Relaxed structures: P63/mcm Hf5Si3(10-10) on Fm-3m Al(110)

1 cell of Hf5Si3(10-10) on 4 of Al(110), with [0001] along [1-10]; the film is strained by +3.1% and +1.4% in the plane and −1.0% along its normal. The learned potential PET-MAD placed the film on the substrate, for up to three pairs of terminations. DFT then relaxed up to 6 Å on each side of the interface, with the rest of the substrate held and the rest of the film rigid, and the same atoms of each slab alone.

The interface (36 Al, 20 Hf and 12 Si atoms), relaxed in r2SCAN+rVV10:
68
Lattice="5.6254 0 0 0 7.9555 0 0 0 38.4" pbc="T T F"
Al 0 0.001 6.811
Al 2.812 0.001 6.811
Al 0 3.978 6.811
Al 2.812 3.978 6.811
Al 1.406 1.988 8.131
Al 4.218 1.988 8.131
Al 1.406 5.965 8.131
Al 4.218 5.965 8.131
Al 0.001 3.976 9.603
Al 2.814 3.976 9.603
Al 0.001 7.954 9.603
Al 2.814 7.954 9.603
Al 1.407 1.987 10.973
Al 4.22 1.987 10.973
Al 1.407 5.965 10.973
Al 4.22 5.965 10.973
Al 0 0 12.414
Al 2.813 0 12.414
Al 0 3.978 12.414
Al 2.813 3.978 12.414
Al 1.407 5.966 13.761
Al 4.219 5.966 13.761
Al 1.406 1.988 13.864
Al 4.218 1.989 13.864
Al 5.624 0.243 15.477
Al 2.812 0.255 15.549
Al 2.812 3.728 15.481
Al 5.624 3.717 15.552
Al 1.405 5.964 16.314
Al 4.218 5.963 16.313
Al 1.405 1.985 17.384
Al 4.218 1.984 17.385
Al 2.812 4.86 18.154
Al 5.623 7.069 18.153
Al 5.624 4.125 18.516
Al 2.811 7.801 18.516
Hf 5.624 1.082 19.974
Hf 2.812 2.889 19.973
Hf 1.405 5.964 20.424
Hf 4.218 5.963 20.425
Si 2.811 0.386 20.987
Si 0 3.585 20.986
Si 2.811 4.412 22.334
Si 5.625 7.515 22.335
Hf 1.405 1.985 22.733
Hf 4.218 1.986 22.731
Hf 5.624 4.995 23.331
Hf 2.812 6.931 23.332
Hf 5.625 0.048 24.983
Si 2.814 1.113 24.983
Si 5.622 2.858 24.982
Hf 2.81 3.923 24.981
Hf 0 4.969 26.671
Hf 2.81 6.959 26.674
Hf 1.405 1.985 27.224
Hf 4.217 1.987 27.226
Si 2.811 4.393 27.612
Si 5.625 7.533 27.61
Si 2.815 0.428 29.067
Si 0.003 3.544 29.069
Hf 1.405 5.965 29.434
Hf 4.217 5.965 29.433
Hf 5.625 1.003 30.054
Hf 2.809 2.968 30.053
Hf 5.622 4.148 31.615
Hf 2.812 7.781 31.613
Si 2.811 5.06 31.677
Si 0.002 6.869 31.674

The strained slab of P63/mcm Hf5Si3(10-10) alone (20 Hf and 12 Si atoms), relaxed in r2SCAN+rVV10:
32
Lattice="5.6254 0 0 0 7.9555 0 0 0 25.6" pbc="T T F"
Hf 5.621 0.858 7.045
Hf 2.807 3.105 7.045
Si 2.808 0.427 7.496
Si 5.621 3.535 7.493
Hf 1.401 5.96 7.487
Hf 4.213 5.959 7.487
Si 2.807 4.435 9.326
Si 5.62 7.483 9.327
Hf 1.401 1.981 9.58
Hf 4.214 1.981 9.579
Hf 5.619 4.914 10.154
Hf 2.808 7.004 10.156
Hf 5.621 0.043 11.887
Si 2.81 1.108 11.887
Si 5.618 2.854 11.886
Hf 2.806 3.919 11.885
Hf 5.621 4.965 13.574
Hf 2.806 6.955 13.577
Hf 1.401 1.98 14.128
Hf 4.213 1.983 14.13
Si 2.807 4.389 14.516
Si 5.62 7.528 14.514
Si 2.811 0.424 15.971
Si 5.624 3.54 15.973
Hf 1.401 5.96 16.338
Hf 4.213 5.96 16.337
Hf 5.621 0.998 16.957
Hf 2.805 2.963 16.957
Hf 5.618 4.144 18.519
Hf 2.808 7.777 18.517
Si 2.807 5.056 18.581
Si 5.623 6.864 18.578

The interface (36 Al, 20 Hf and 12 Si atoms), relaxed in r2SCAN+rVV10:
68
Lattice="5.6254 0 0 0 7.9555 0 0 0 38.4" pbc="T T F"
Al 0 0.001 7.055
Al 2.812 0.001 7.055
Al 0 3.978 7.055
Al 2.812 3.978 7.055
Al 1.406 1.988 8.374
Al 4.218 1.988 8.374
Al 1.406 5.965 8.374
Al 4.218 5.965 8.374
Al 0.001 3.976 9.847
Al 2.814 3.976 9.847
Al 0.001 7.954 9.847
Al 2.814 7.954 9.847
Al 1.407 1.987 11.217
Al 4.22 1.987 11.217
Al 1.407 5.965 11.217
Al 4.22 5.965 11.217
Al 0 0 12.657
Al 2.813 0 12.657
Al 0 3.978 12.657
Al 2.813 3.978 12.657
Al 1.406 1.988 14.124
Al 4.219 1.988 14.13
Al 1.406 5.969 14.13
Al 4.219 5.969 14.123
Al 0 0.001 15.491
Al 2.813 0.002 15.491
Al 0 3.979 15.541
Al 2.812 3.979 15.541
Al 1.406 2.136 17.034
Al 4.218 5.824 17.031
Al 4.219 2.16 17.058
Al 1.406 5.799 17.059
Al 0.002 0.001 18.102
Al 2.814 0.002 18.102
Al 0 3.982 18.84
Al 2.813 3.979 18.84
Hf 4.222 1.781 19.94
Hf 1.409 6.18 19.941
Si 1.408 1.001 20
Si 4.221 6.96 20
Hf 1.408 3.083 21.506
Hf 4.22 4.878 21.506
Hf 0.002 0.003 22.164
Hf 2.815 0.003 22.163
Si 4.221 2.405 22.542
Si 1.409 5.556 22.544
Si 1.408 1.582 23.966
Si 4.22 6.378 23.966
Hf 0.002 3.98 24.351
Hf 2.814 3.98 24.353
Hf 4.221 0.999 24.919
Hf 1.408 6.963 24.922
Hf 1.409 2.042 26.611
Si 4.224 3.107 26.611
Si 1.406 4.853 26.61
Hf 4.219 5.918 26.61
Hf 4.219 1.029 28.315
Hf 1.404 6.932 28.315
Hf 0.001 3.982 28.913
Hf 2.814 3.98 28.91
Si 1.407 1.523 29.177
Si 4.22 6.439 29.176
Si 4.227 2.441 30.906
Si 1.411 5.521 30.911
Hf 0.002 0.002 31.042
Hf 2.816 0.004 31.041
Hf 1.411 2.843 31.477
Hf 4.217 5.123 31.476

The strained slab of P63/mcm Hf5Si3(10-10) alone (20 Hf and 12 Si atoms), relaxed in r2SCAN+rVV10:
32
Lattice="5.6254 0 0 0 7.9555 0 0 0 25.6" pbc="T T F"
Si 1.411 0.876 6.996
Si 4.219 7.089 6.996
Hf 4.221 1.854 7.081
Hf 1.408 6.112 7.082
Hf 1.409 2.987 8.633
Hf 4.222 4.976 8.632
Hf 0.002 0.004 9.243
Hf 2.815 0.004 9.245
Si 4.221 2.431 9.626
Si 1.409 5.533 9.627
Si 1.408 1.567 11.078
Si 4.221 6.395 11.077
Hf 0.002 3.981 11.469
Hf 2.815 3.981 11.47
Hf 4.222 1 12.024
Hf 1.409 6.964 12.028
Hf 1.409 2.043 13.717
Si 4.224 3.108 13.717
Si 1.407 4.854 13.716
Hf 4.22 5.919 13.715
Hf 4.219 1.03 15.421
Hf 1.405 6.933 15.421
Hf 0.002 3.983 16.019
Hf 2.815 3.981 16.016
Si 1.408 1.524 16.282
Si 4.221 6.44 16.282
Si 4.227 2.442 18.012
Si 1.412 5.523 18.016
Hf 0.002 0.003 18.148
Hf 2.817 0.005 18.146
Hf 1.412 2.844 18.583
Hf 4.218 5.124 18.582

The interface (36 Al, 20 Hf and 12 Si atoms), relaxed in r2SCAN+rVV10:
68
Lattice="5.6254 0 0 0 7.9555 0 0 0 38.4" pbc="T T F"
Al 0 0.001 6.802
Al 2.812 0.001 6.802
Al 0 3.978 6.802
Al 2.812 3.978 6.802
Al 1.406 1.988 8.121
Al 4.218 1.988 8.121
Al 1.406 5.965 8.121
Al 4.218 5.965 8.121
Al 0.001 3.976 9.594
Al 2.814 3.976 9.594
Al 0.001 7.954 9.594
Al 2.814 7.954 9.594
Al 1.407 1.987 10.963
Al 4.22 1.987 10.963
Al 1.407 5.965 10.963
Al 4.22 5.965 10.963
Al 0 0 12.404
Al 2.813 0 12.404
Al 0 3.978 12.404
Al 2.813 3.978 12.404
Al 1.406 1.999 13.849
Al 4.219 1.993 13.85
Al 1.407 5.969 13.877
Al 4.219 5.968 13.872
Al 0.012 0.125 15.31
Al 2.801 0.125 15.311
Al 2.823 3.87 15.327
Al 5.615 3.869 15.327
Al 1.408 5.953 16.59
Al 4.22 6.004 16.576
Al 4.22 1.987 17.103
Al 1.408 2.057 17.104
Al 0.053 7.785 18.041
Al 2.762 7.785 18.042
Al 2.876 4.215 18.092
Al 5.564 4.215 18.093
Si 4.221 7.46 20.019
Hf 0.005 1.975 20.088
Hf 2.818 1.978 20.088
Si 1.409 4.428 20.066
Hf 1.408 7.053 20.604
Hf 4.222 4.861 20.721
Si 1.413 1.064 22.419
Si 4.226 2.813 22.434
Hf 4.226 0.041 22.518
Hf 1.414 3.831 22.538
Hf 1.413 6.905 24.133
Hf 4.227 4.914 24.152
Hf 0.007 1.931 24.704
Hf 2.819 1.931 24.704
Si 1.415 4.351 25.107
Si 4.223 7.471 25.107
Si 1.415 0.373 26.571
Si 4.227 3.493 26.573
Hf 0.007 5.911 26.955
Hf 2.821 5.911 26.953
Hf 4.227 0.948 27.508
Hf 1.413 2.921 27.505
Hf 4.225 3.975 29.175
Si 1.414 4.987 29.204
Si 4.224 6.833 29.203
Hf 1.412 7.851 29.175
Hf 4.217 0.925 30.958
Hf 1.406 2.935 30.955
Hf 0.003 5.908 31.398
Hf 2.815 5.915 31.403
Si 1.408 0.342 31.818
Si 4.224 3.52 31.814

The strained slab of P63/mcm Hf5Si3(10-10) alone (20 Hf and 12 Si atoms), relaxed in r2SCAN+rVV10:
32
Lattice="5.6254 0 0 0 7.9555 0 0 0 25.6" pbc="T T F"
Si 1.418 4.364 6.817
Si 4.231 7.544 6.818
Hf 0.011 1.976 7.215
Hf 2.823 1.976 7.214
Hf 4.23 4.972 7.709
Hf 1.416 6.935 7.71
Si 1.417 1.062 9.423
Si 4.23 2.891 9.423
Hf 4.229 0.056 9.457
Hf 1.417 3.896 9.457
Hf 4.231 4.965 11.136
Hf 1.417 6.942 11.135
Hf 0.011 1.976 11.67
Hf 2.824 1.976 11.67
Si 1.419 4.393 12.07
Si 4.227 7.514 12.07
Si 1.419 0.416 13.534
Si 4.23 3.536 13.536
Hf 0.011 5.954 13.918
Hf 2.824 5.953 13.917
Hf 4.231 0.99 14.472
Hf 1.416 2.963 14.469
Hf 4.229 4.017 16.138
Hf 1.416 7.894 16.139
Si 1.418 5.029 16.167
Si 4.227 6.876 16.166
Hf 4.221 0.968 17.921
Hf 1.409 2.978 17.918
Hf 0.007 5.95 18.361
Hf 2.819 5.957 18.366
Si 1.411 0.384 18.781
Si 4.228 3.562 18.777
